Relaxed structures from a DFT study of an O vacancy near the interface of amorphous HfO2 on amorphous InGaZnO4

They can include metastable forms and reference structures, such as a clean host or a free molecule. Learned potentials proposed many of the starting structures, and made any amorphous part.

A periodic cell (Ga20Hf40In20O159Zn20, charge +1, net moment 1 μB), relaxed in r2SCAN:
259
Lattice="11 0 0 0 11 0 0 0 26.3517" pbc="T T T"
O 7.791 1.214 0.052
O 5.982 8.467 0.158
In 1.647 9.374 0.185
O 5.164 0.111 0.416
O 4.278 5.774 0.456
Ga 0.767 4.365 0.673
O 3.355 8.33 0.677
In 9.559 2.13 0.943
O 10.309 5.643 0.893
Zn 5.241 2.058 0.99
O 0.175 8.005 1.06
O 7.606 9.877 1.533
Zn 6.939 7.555 1.624
O 7.153 5.469 1.685
In 4.791 9.614 1.826
O 0.701 10.337 1.818
In 1.857 1.069 1.937
O 0.63 2.819 1.897
In 9.665 9.601 1.88
O 1.774 5.354 1.961
Zn 7.256 0.667 2.144
O 3.628 2.184 2.169
Ga 8.947 5.553 2.292
In 3.576 6.644 2.27
O 8.758 7.523 2.293
O 6.566 2.453 2.395
Ga 0.595 6.785 2.414
O 9.254 0.846 2.652
O 9.179 3.685 2.655
O 5.317 7.791 2.797
O 3.163 10.48 2.838
Zn 2.946 3.818 2.861
Zn 6.174 4.248 2.901
O 1.918 7.838 3.11
O 4.487 4.913 3.443
O 5.81 10.883 3.404
O 10.425 5.965 3.627
Ga 1.568 9.629 3.584
Zn 4.211 0.989 3.721
In 0.086 3.867 3.771
Zn 8.143 2.509 3.924
O 10.353 9.316 3.929
O 1.207 0.642 4.097
O 1.981 3.996 4.545
O 7.673 5.997 4.494
In 9.127 7.636 4.54
In 10.187 0.398 4.632
In 5.771 7.216 4.762
Ga 6.814 10.402 4.846
O 3.636 6.815 4.932
O 7.292 8.677 4.967
O 6.751 3.29 5.074
O 8.157 0.701 5.224
O 10.174 2.661 5.189
O 3.736 1.764 5.409
O 2.055 9.439 5.434
In 3.649 4.788 5.542
Ga 7.274 4.845 5.89
In 2.029 0.632 6.103
Zn 5.42 2.175 6.124
Ga 2.989 8.011 6.125
O 5.647 5.643 6.302
O 5.98 0.094 6.351
O 9.925 7.541 6.49
O 10.972 10.769 6.527
O 4.765 8.462 6.69
Zn 0.393 8.826 6.79
Ga 10.639 3.07 6.94
Ga 7.757 0.968 7.095
O 0.097 4.783 7.405
O 8.354 4.892 7.39
O 1.838 7.455 7.435
Ga 4.896 10.121 7.483
O 1.003 1.942 7.628
O 3.304 4.483 7.576
Ga 9.774 6.103 7.582
Zn 5.589 6.983 7.727
O 3.163 10.717 7.71
O 6.482 2.218 7.756
O 9.209 2.171 7.779
Zn 1.769 5.61 8.073
O 8.499 10.596 8.08
In 10.417 0.428 8.497
O 7.253 7.263 8.672
In 7.822 3.455 8.94
O 0.608 9.551 8.867
O 5.781 10.353 9.064
Zn 2.044 2.283 9.173
Ga 4.247 4.494 9.248
Ga 2.404 9.974 9.244
O 4.57 6.409 9.256
O 10.304 6.648 9.333
In 7.642 9.173 9.276
Zn 5.571 1.361 9.451
O 3.964 2.63 9.53
O 6.135 4.437 10.024
O 3.675 8.865 9.967
O 2.456 5.362 10.111
Ga 10.949 8.296 10.067
O 2.191 0.438 10.303
O 7.231 1.942 10.36
O 10.087 0.937 10.508
In 6.412 6.542 10.521
Ga 3.222 7.101 10.514
O 9.087 3.925 10.582
O 9.345 9.001 10.662
Ga 9.704 5.644 10.775
O 1.345 2.734 10.975
Ga 4.993 9.793 11.028
O 1.449 7.84 11.068
O 6.571 8.726 11.115
O 5.14 0.612 11.311
In 8.279 0.531 11.435
In 3.458 1.768 11.534
Zn 0.681 0.514 11.551
Ga 1.788 4.389 11.63
O 8.251 6.364 11.63
Zn 6.848 3.241 11.767
O 0.049 5.155 11.933
O 4.626 6.674 11.882
O 3.587 3.835 12.087
In 9.998 3.106 12.339
In 8.64 8.368 12.585
O 0.435 9.909 12.633
O 4.3 9.307 12.699
Ga 4.575 5.117 12.826
Ga 1.139 8.24 12.927
O 8.07 2.077 13.026
O 10.93 1.504 13.25
O 6.28 4.428 13.18
O 8.277 10.434 13.19
O 2.838 0.983 13.366
O 2.058 6.586 13.446
O 10.475 7.424 13.395
Zn 5.574 8.103 13.366
O 1.348 3.921 13.566
Zn 7.854 5.689 13.652
O 7.268 7.506 13.841
O 9.487 4.486 14.02
Zn 3.427 10.255 14.044
Zn 10.332 10.659 13.951
Hf 0.265 5.653 14.129
Hf 1.572 2.136 14.384
O 4.293 5.378 14.662
O 2.025 8.757 14.671
Hf 7.69 0.945 14.795
O 5.889 2.247 15.166
Hf 3.081 6.967 15.209
O 4.786 8.062 15.248
Hf 5.74 4.205 15.422
O 9.261 10.894 15.536
O 0.855 0.28 15.635
O 7.418 5.15 15.685
O 6.237 10.836 15.734
O 3.054 2.578 15.814
O 0.305 2.855 15.851
O 1.705 5.543 15.909
O 10.278 6.047 15.965
O 3.574 10.553 16.003
O 8.697 2.267 16.115
Hf 9.248 4.283 16.199
Hf 4.618 1.212 16.452
Hf 1.604 9.611 16.538
Hf 10.392 1.153 16.749
Hf 5.808 9.033 16.673
O 7.616 8.355 16.767
O 2.542 7.744 17.096
O 10.945 8.409 17.172
Hf 1.794 3.385 17.348
O 5.38 4.313 17.369
Hf 0.664 6.466 17.478
O 10.828 4.234 17.683
O 5.214 7.364 17.905
O 5.753 1.463 18.047
O 8.297 4.529 18.006
Hf 9.036 8.859 18.049
O 0.907 1.803 18.246
O 10.052 10.814 18.174
O 3.338 2.321 18.305
Hf 6.722 6.006 18.252
O 2.264 10.217 18.282
O 5.071 9.892 18.463
O 2.063 5.105 18.578
Hf 3.644 8.439 18.973
O 7.834 10.241 18.997
O 8.137 7.22 19.09
Hf 5.069 3.229 19.153
O 10.573 6.087 19.321
Hf 9.793 3.987 19.389
Hf 2.451 0.808 19.598
O 1.688 7.679 19.556
Hf 6.189 0.28 19.799
O 5.851 5.229 19.789
O 10.013 8.835 19.984
O 6.732 2.558 20.08
Hf 9.488 10.964 20.193
O 9.769 2.08 20.279
O 4.423 1.294 20.364
Hf 1.365 5.733 20.401
O 2.977 9.864 20.541
O 0.579 0.098 20.588
O 8.572 4.912 20.623
O 4.223 7.53 20.635
O 4.049 3.887 20.806
O 0.334 4.059 20.805
Hf 9.198 6.886 20.925
Hf 0.954 9.047 20.881
O 7.79 0.459 21.183
O 2.136 2.046 21.276
O 5.809 9.919 21.417
Hf 7.319 3.621 21.665
Hf 4.573 5.748 21.688
O 0.141 7.115 21.707
Hf 0.266 2.188 21.787
O 7.819 7.987 21.882
O 2.463 5.981 22.033
Hf 3.977 2.362 22.312
O 6.431 5.284 22.35
Hf 4.067 9.245 22.298
O 9.736 9.987 22.293
Hf 7.567 9.92 22.535
O 2.012 8.732 22.573
O 3.916 0.245 22.818
O 6.022 2.481 22.824
O 8.92 5.856 22.898
O 8.672 2.925 22.994
O 4.989 7.451 23.103
O 4.047 4.324 23.247
O 0.531 0.832 23.383
O 0.329 3.378 23.442
Hf 1.43 7.019 23.505
Hf 7.17 6.809 23.592
O 8.397 0.21 24.098
O 3.115 2.116 24.227
Hf 9.653 4.419 24.184
O 7.103 8.821 24.191
Hf 10.278 10.48 24.297
O 6.042 0.321 24.472
Hf 7.219 2.049 24.507
O 3.845 9.323 24.525
O 10.995 6.039 24.594
O 2.857 6.433 24.721
O 0.478 8.669 24.776
Hf 4.042 0.3 24.866
O 5.781 5.901 24.899
Hf 1.114 2.091 24.96
Hf 3.956 4.404 25.229
O 8.066 3.763 25.288
O 8.322 6.5 25.336
Hf 4.495 7.487 25.38
O 5.437 3.02 25.662
O 10.702 0.794 25.818
Hf 7.191 10.128 25.848
O 10.594 3.37 25.862
O 2.153 3.734 25.944
Hf 10.048 7.316 25.865
O 9.221 9.305 25.864
O 2.304 0.441 26.095
Zn 6.931 5.03 26.199

A periodic cell (Ga20Hf40In20O159Zn20, charge +2), relaxed in r2SCAN:
259
Lattice="11 0 0 0 11 0 0 0 26.3517" pbc="T T T"
O 7.839 1.169 0.032
O 6.008 8.449 0.155
In 1.663 9.327 0.258
O 5.164 0.1 0.471
O 4.3 5.762 0.485
Ga 0.75 4.34 0.706
O 3.386 8.301 0.705
O 10.312 5.619 0.91
Zn 5.214 2.043 1.016
In 9.572 2.09 0.953
O 0.147 7.984 1.12
O 7.616 9.863 1.526
Zn 6.913 7.455 1.583
O 7.141 5.405 1.655
In 1.856 1.047 1.941
O 0.636 2.804 1.939
In 4.816 9.584 1.853
In 9.655 9.559 1.895
O 0.7 10.309 1.873
O 1.767 5.339 1.994
Zn 7.241 0.646 2.111
O 3.614 2.169 2.207
Ga 8.932 5.522 2.275
In 3.569 6.627 2.278
O 8.716 7.477 2.306
O 6.562 2.429 2.414
Ga 0.59 6.767 2.46
O 9.233 0.848 2.682
O 9.177 3.671 2.668
O 5.325 7.752 2.801
Zn 2.925 3.798 2.896
Zn 6.155 4.229 2.908
O 3.174 10.455 2.857
O 1.92 7.824 3.135
O 5.818 10.863 3.42
O 4.474 4.893 3.478
Ga 1.58 9.62 3.596
Zn 4.214 0.964 3.73
O 10.407 5.948 3.651
In 0.072 3.86 3.784
Zn 8.12 2.477 3.895
O 10.308 9.3 3.95
O 1.208 0.634 4.111
O 7.64 5.987 4.509
In 9.095 7.616 4.537
In 10.179 0.393 4.621
O 1.962 3.996 4.583
In 5.762 7.2 4.768
Ga 6.817 10.391 4.863
O 3.635 6.819 4.955
O 7.271 8.662 5.01
O 6.752 3.276 5.076
O 8.154 0.692 5.241
O 10.185 2.652 5.207
O 3.73 1.762 5.412
O 2.035 9.434 5.452
In 3.625 4.798 5.562
Ga 7.254 4.831 5.896
In 2.017 0.639 6.101
Zn 5.418 2.169 6.107
Ga 2.978 8.013 6.143
O 5.626 5.621 6.321
O 5.971 0.101 6.357
O 9.909 7.544 6.486
O 10.956 10.775 6.515
O 4.745 8.472 6.71
Zn 0.379 8.828 6.766
Ga 10.644 3.077 6.945
Ga 7.746 0.994 7.093
O 0.081 4.787 7.438
O 8.34 4.912 7.391
O 1.817 7.456 7.441
Ga 4.875 10.138 7.484
O 1.004 1.945 7.633
O 3.28 4.492 7.594
Ga 9.767 6.114 7.581
O 6.474 2.248 7.74
Zn 5.562 6.981 7.724
O 3.147 10.738 7.708
O 9.201 2.189 7.774
Zn 1.751 5.623 8.099
O 8.474 10.632 8.101
In 10.413 0.435 8.465
O 7.222 7.275 8.667
O 0.601 9.581 8.844
In 7.82 3.477 8.926
O 5.763 10.389 9.059
Zn 2.073 2.283 9.16
In 7.605 9.186 9.245
Ga 2.391 9.993 9.25
Ga 4.231 4.518 9.264
O 4.549 6.42 9.261
O 10.275 6.69 9.327
Zn 5.555 1.389 9.441
O 3.976 2.66 9.535
O 3.677 8.884 9.941
O 6.136 4.467 10.028
Ga 10.921 8.343 10.046
O 2.427 5.402 10.119
O 2.224 0.462 10.303
O 7.215 1.974 10.324
O 10.11 0.985 10.448
In 6.379 6.58 10.525
Ga 3.198 7.137 10.518
O 9.043 3.974 10.59
O 9.317 9.072 10.613
Ga 9.674 5.692 10.77
O 1.4 2.749 10.972
O 1.431 7.914 11.036
Ga 4.967 9.835 11.02
O 6.548 8.771 11.094
O 5.137 0.649 11.313
In 8.32 0.625 11.373
Zn 0.696 0.653 11.524
In 3.47 1.819 11.56
Ga 1.78 4.416 11.64
O 8.223 6.431 11.605
Zn 6.834 3.337 11.727
O 0.027 5.183 11.911
O 4.608 6.728 11.88
O 3.605 3.898 12.072
In 9.935 3.217 12.399
In 8.59 8.438 12.532
O 0.457 10.026 12.596
O 4.232 9.357 12.678
Ga 4.554 5.187 12.856
Ga 1.124 8.342 12.897
O 8.047 2.16 12.951
O 8.222 10.506 13.078
O 10.918 1.603 13.222
O 6.276 4.516 13.187
O 10.449 7.515 13.284
O 2.864 1.097 13.429
O 2.049 6.694 13.412
Zn 5.53 8.185 13.368
O 1.351 4.015 13.566
Zn 7.807 5.791 13.669
O 7.234 7.596 13.815
Zn 10.32 10.735 13.896
O 9.421 4.614 13.984
Zn 3.319 10.286 14.021
Hf 0.249 5.776 14.093
Hf 1.539 2.228 14.414
Hf 7.61 1.004 14.69
O 4.263 5.448 14.685
O 1.932 8.84 14.684
O 5.833 2.304 15.045
Hf 3.044 7.084 15.203
O 4.767 8.142 15.238
Hf 5.71 4.258 15.429
O 9.182 10.974 15.411
O 0.817 0.423 15.632
O 6.178 10.866 15.676
O 0.178 3.003 15.78
O 7.347 5.267 15.809
O 2.953 2.593 15.94
O 1.669 5.692 15.865
O 10.219 6.202 15.858
O 8.586 2.372 15.953
O 3.493 10.574 15.986
Hf 9.26 4.393 16.153
Hf 4.591 1.201 16.294
Hf 10.258 1.281 16.621
Hf 1.551 9.747 16.601
O 7.628 8.405 16.688
Hf 5.812 9.03 16.696
O 2.535 7.879 17.112
O 10.901 8.482 17.181
Hf 1.685 3.491 17.41
O 5.297 4.207 17.355
O 10.865 4.58 17.545
Hf 0.635 6.565 17.458
O 5.26 7.296 17.854
O 5.433 1.402 18.025
O 8.363 4.415 17.992
Hf 8.991 8.851 18.028
O 10.059 10.857 18.014
Hf 6.747 5.903 18.2
O 0.251 2.269 18.255
O 2.156 10.46 18.303
O 2.083 5.227 18.545
O 5.064 9.8 18.521
O 2.968 2.446 18.623
O 7.801 10.338 18.815
O 8.149 7.161 19.019
Hf 3.642 8.371 19
Hf 4.975 3.164 19.169
Hf 9.962 3.93 19.279
O 10.596 6.115 19.359
O 1.638 7.763 19.587
O 5.916 5.067 19.744
Hf 6.189 0.196 19.825
Hf 2.534 0.766 19.826
Hf 9.555 0.104 19.957
O 6.684 2.397 20.032
O 9.943 8.955 19.989
O 4.431 1.243 20.449
O 9.693 2.138 20.403
Hf 1.407 5.788 20.403
O 0.54 0.125 20.636
O 8.666 4.79 20.569
O 4.216 7.364 20.567
O 3.008 9.812 20.567
O 0.444 4.047 20.757
O 4.073 3.837 20.873
Hf 9.213 6.756 20.906
Hf 0.846 9.051 20.984
O 7.915 0.284 21.123
O 5.856 9.873 21.429
O 2.14 2 21.461
Hf 7.39 3.525 21.56
Hf 4.604 5.676 21.729
O 0.147 7.091 21.717
O 7.791 7.852 21.816
Hf 0.231 2.243 21.863
O 2.478 5.941 22.072
O 6.49 5.188 22.318
Hf 4.104 9.23 22.339
Hf 4.016 2.348 22.399
O 9.905 9.639 22.514
Hf 7.754 9.763 22.471
O 2.035 8.708 22.603
O 6.093 2.429 22.815
O 8.964 5.799 22.847
O 3.942 0.21 22.871
O 8.745 2.884 22.963
O 4.998 7.398 23.083
O 4.083 4.289 23.3
O 0.486 0.838 23.433
O 0.365 3.41 23.494
Hf 1.463 6.988 23.525
Hf 7.196 6.731 23.581
O 8.447 0.14 24.048
Hf 9.643 4.429 24.208
O 7.136 8.775 24.151
O 3.167 2.094 24.324
Hf 7.334 1.964 24.437
Hf 10.333 10.403 24.366
O 3.902 9.28 24.54
O 6.057 0.346 24.553
O 0.029 6.016 24.612
O 2.881 6.396 24.756
Hf 4.062 0.256 24.923
O 5.818 5.897 24.913
O 0.546 8.631 24.865
Hf 1.113 2.065 24.998
O 8.065 3.7 25.256
Hf 3.91 4.395 25.276
O 8.4 6.407 25.269
Hf 4.531 7.453 25.388
O 5.447 3.137 25.798
Hf 7.216 10.087 25.831
O 10.748 0.772 25.907
O 10.588 3.346 25.889
Hf 10.07 7.272 25.879
O 9.232 9.259 25.881
O 2.139 3.705 25.998
O 2.323 0.387 26.138
Zn 6.784 4.79 26.216

A periodic cell (Ga20Hf40In20O159Zn20, charge +2), relaxed in r2SCAN:
259
Lattice="11 0 0 0 11 0 0 0 26.3517" pbc="T T T"
O 7.934 1.064 0.053
O 6.11 8.405 0.111
In 1.754 9.311 0.297
O 5.215 0.091 0.486
O 4.419 5.734 0.48
Ga 0.873 4.345 0.739
O 3.484 8.281 0.709
In 9.584 2.157 0.936
O 10.38 5.598 0.895
Zn 5.264 2.032 1.034
O 0.229 7.965 1.139
O 7.649 9.808 1.54
Zn 6.992 7.494 1.615
O 7.203 5.429 1.689
In 1.896 1.055 1.948
In 4.867 9.592 1.865
In 9.71 9.577 1.887
O 0.751 10.31 1.871
O 0.74 2.843 1.992
O 1.856 5.38 1.995
Zn 7.299 0.621 2.091
O 3.672 2.167 2.214
Ga 9.008 5.52 2.255
In 3.649 6.623 2.265
O 8.803 7.473 2.306
O 6.652 2.438 2.379
Ga 0.665 6.779 2.5
O 9.282 0.848 2.661
O 9.233 3.668 2.658
O 5.386 7.766 2.801
Zn 2.966 3.787 2.913
Zn 6.204 4.229 2.917
O 3.204 10.458 2.859
O 1.99 7.849 3.149
O 5.853 10.884 3.411
O 4.516 4.901 3.476
Ga 1.603 9.636 3.605
Zn 4.232 0.95 3.741
O 10.462 5.941 3.654
In 0.105 3.853 3.81
Zn 8.152 2.482 3.892
O 10.348 9.307 3.947
O 1.211 0.654 4.112
O 7.659 6.015 4.536
In 9.123 7.625 4.527
In 10.179 0.394 4.618
O 1.995 4.023 4.59
In 5.794 7.224 4.779
O 3.674 6.851 4.949
Ga 6.83 10.408 4.867
O 6.756 3.305 5.044
O 7.298 8.684 5.005
O 8.152 0.716 5.241
O 10.163 2.665 5.209
O 3.718 1.764 5.399
O 2.049 9.472 5.456
In 3.646 4.835 5.558
Ga 7.249 4.845 5.899
In 1.996 0.672 6.105
Zn 5.401 2.207 6.066
Ga 2.979 8.039 6.122
O 5.952 0.119 6.345
O 5.62 5.631 6.33
O 9.901 7.554 6.482
O 10.94 10.767 6.517
O 4.73 8.515 6.718
Zn 0.372 8.829 6.788
Ga 10.582 3.093 6.957
Ga 7.688 1.017 7.096
O 0.033 4.804 7.441
O 8.302 4.936 7.412
O 1.804 7.469 7.404
Ga 4.837 10.185 7.484
O 0.95 1.963 7.615
O 3.246 4.518 7.577
Ga 9.729 6.141 7.591
O 6.401 2.284 7.717
Zn 5.502 6.999 7.721
O 3.108 10.786 7.726
O 9.137 2.205 7.772
Zn 1.708 5.642 8.061
O 8.405 10.633 8.083
In 10.352 0.425 8.442
O 7.143 7.306 8.681
In 7.731 3.499 8.915
O 0.551 9.566 8.869
O 5.681 10.447 9.08
Zn 1.951 2.318 9.182
O 4.44 6.478 9.248
Ga 4.144 4.562 9.255
O 10.203 6.737 9.334
In 7.503 9.224 9.258
Ga 2.325 10.056 9.256
Zn 5.418 1.435 9.457
O 3.853 2.72 9.596
O 6.02 4.505 10.033
O 3.565 8.943 10.011
O 2.338 5.433 10.105
Ga 10.849 8.383 10.116
O 2.089 0.515 10.303
O 7.113 1.982 10.27
O 10.046 0.965 10.407
In 6.238 6.636 10.519
Ga 3.078 7.182 10.526
O 8.945 4.01 10.572
O 9.206 9.078 10.614
Ga 9.538 5.737 10.736
O 1.217 2.808 10.945
O 1.326 7.9 11.142
O 6.41 8.785 11.096
Ga 4.858 9.89 11.091
O 4.98 0.721 11.337
In 8.265 0.672 11.337
Zn 0.591 0.614 11.577
In 3.297 1.872 11.61
Ga 1.619 4.454 11.595
O 8.089 6.473 11.587
Zn 6.686 3.325 11.688
O 10.906 5.259 11.875
O 4.457 6.78 11.88
O 3.358 3.945 12.211
In 9.823 3.235 12.375
In 8.462 8.484 12.532
O 0.186 9.948 12.567
O 4.155 9.461 12.778
O 7.877 2.195 12.882
Ga 4.39 5.252 12.854
Ga 0.977 8.35 13.015
O 7.887 10.514 12.97
O 10.654 1.538 13.15
O 6.107 4.509 13.156
O 2.445 1.058 13.319
O 10.268 7.515 13.365
Zn 7.614 5.816 13.528
Zn 5.441 8.294 13.46
O 0.984 3.934 13.608
O 1.885 6.672 13.574
O 9.175 4.687 13.92
O 7.125 7.617 13.854
Zn 10.175 10.722 13.938
Hf 0.091 5.75 14.023
Zn 3.154 10.381 14.098
Hf 7.267 0.941 14.544
Hf 1.235 2.14 14.519
O 4.264 5.565 14.68
O 1.809 8.883 14.742
O 5.497 2.208 14.874
Hf 5.546 4.172 15.334
Hf 3.009 7.184 15.295
O 4.702 8.253 15.333
O 8.819 10.836 15.319
O 0.535 0.366 15.527
O 10.623 2.796 15.726
O 5.963 10.841 15.712
O 8.111 2.295 15.825
O 2.723 2.571 15.822
Hf 9.092 4.161 15.991
O 7.132 5.155 15.954
O 10.468 5.761 15.952
O 3.218 10.788 16.018
O 2.061 5.552 16.135
Hf 4.454 1.28 16.429
Hf 9.818 1.107 16.522
Hf 1.351 9.819 16.745
Hf 5.899 9.013 16.769
O 7.651 8.124 16.867
O 4.693 3.764 17.091
O 10.866 8.204 17.118
O 2.451 7.926 17.156
Hf 2.489 3.885 17.398
Hf 0.752 6.42 17.518
O 0.575 4.048 17.84
O 5.268 7.303 17.837
O 10.533 10.601 17.779
O 8.76 4.681 17.859
O 5.658 1.358 18.032
Hf 7.058 6.144 17.956
Hf 9.156 8.82 18.095
O 9.651 1.981 18.327
O 2.285 10.352 18.381
O 3.122 2.251 18.518
O 8.038 10.51 18.503
O 5.185 9.77 18.562
O 2.509 5.529 18.744
Hf 3.656 8.326 19.031
O 6.176 4.869 19.093
O 8.312 7.201 19.148
Hf 5.245 3.093 19.15
Hf 10.096 3.802 19.247
O 10.737 6.035 19.297
Hf 9.741 0.395 19.684
O 1.676 7.856 19.724
Hf 6.387 0.171 19.769
Hf 2.771 0.675 19.864
O 10.038 9.108 19.948
O 6.93 2.358 20.095
O 0.682 0.231 20.545
O 4.675 1.229 20.459
O 8.78 4.715 20.498
Hf 1.505 5.834 20.458
O 4.302 7.339 20.621
O 3.231 9.809 20.606
O 0.64 4.013 20.716
O 9.841 2.203 20.751
O 8.173 0.148 20.938
O 4.402 3.858 20.851
Hf 9.318 6.617 20.926
Hf 0.809 9.138 21.076
O 2.386 2 21.424
O 6.059 9.866 21.444
Hf 7.593 3.497 21.638
O 0.188 7.07 21.745
Hf 4.626 5.688 21.846
O 7.996 7.804 21.84
Hf 0.487 2.265 21.911
O 6.58 5.223 22.148
O 2.532 5.907 22.152
Hf 4.262 9.227 22.334
Hf 4.207 2.324 22.398
Hf 7.986 9.745 22.403
O 2.144 8.709 22.603
O 10.156 9.573 22.562
O 9.009 5.641 22.847
O 4.097 0.201 22.871
O 6.232 2.432 22.861
O 5.127 7.383 23.126
O 8.768 2.9 23.189
O 4.169 4.26 23.316
O 0.673 0.814 23.465
O 0.47 3.409 23.55
Hf 7.302 6.71 23.555
Hf 1.545 7.026 23.558
O 8.569 0.117 24.003
O 7.311 8.748 24.103
O 3.303 2.079 24.332
Hf 9.73 4.405 24.332
Hf 10.45 10.428 24.405
Hf 7.394 1.973 24.549
O 4.01 9.257 24.544
O 6.161 0.314 24.583
O 0.104 6.033 24.62
O 2.969 6.381 24.768
Hf 4.161 0.231 24.933
O 5.923 5.825 24.878
O 0.649 8.635 24.912
Hf 1.245 2.052 25.038
O 8.504 6.341 25.25
Hf 4.033 4.352 25.298
Hf 4.63 7.419 25.38
O 8.255 3.606 25.547
O 5.586 3.079 25.778
Hf 7.31 10.03 25.805
O 10.831 0.798 25.927
O 10.758 3.336 25.931
Hf 10.155 7.269 25.9
O 9.329 9.256 25.909
O 2.408 0.374 26.148
O 2.284 3.676 26.06
Zn 6.9 4.816 26.243
